Tetragonal Sr4WSnO8 from first principles

Sr4WSnO8 was modelled from Sr4MnSnO8 (P4/mmm; itself a constructed crystal) by replacing Mn by W.

How was it computed?
The geometry is from r2SCAN (VASP, 520 eV cutoff) under symmetry constraints. Values from the machine-learned potential MACE-MPA-0 follow a separate relaxation.

Computing times, on virtual CPUs of a shared Intel Xeon server
Method | k-points | One run
r2SCAN (VASP) | 9×9×3 | not given
r2SCAN (GPAW) | 9×9×3 | 8.7 min on 8 CPUs
mBEEF (VASP) | 9×9×3 | not given
HSE06 (VASP) | 5×5×2 | not given
MACE-MPA-0 | n/a | under 1 s on 1 CPU
One run is the wall time to compute the 14-atom cell from scratch, at fixed geometry with those k-points, plus any analysis of its bands, orbitals and charges, which differs between methods.

The density of states is a broadened average over interpolated bands, and can be 20% or more from the value at the Fermi level itself.

What does the calculation predict?
Method | Formation energy (eV/atom) | Volume per atom (Å³) | Bulk modulus (GPa) | Density of states within 0.4 eV of E_F (states/eV per atom)
r2SCAN | −2.678 | 14.51 | n/a | 0.19
MACE-MPA-0 | n/a | 15.06 | 118 | n/a

It has no band gap in r2SCAN, and the states at the Fermi level are mainly W d.

What is known of its stability?
At 0 K, MACE-MPA-0 finds it unstable, with imaginary vibration in a supercell of 56 atoms (down to 575i cm⁻¹).

Where are the atoms?
data_Sr4WSnO8
_symmetry_space_group_name_H-M 'P4/mmm'
_symmetry_Int_Tables_number 123
_cell_length_a 3.981
_cell_length_b 3.981
_cell_length_c 12.819
_cell_angle_alpha 90
_cell_angle_beta 90
_cell_angle_gamma 90
loop_
_atom_site_label
_atom_site_fract_x
_atom_site_fract_y
_atom_site_fract_z
O1 0 0.5 0.5
O2 0 0.5 0
O3 0 0 0.1633
O4 0.5 0.5 0.3369
W1 0 0 0
Sr1 0 0 0.3523
Sr2 0.5 0.5 0.148
Sn1 0.5 0.5 0.5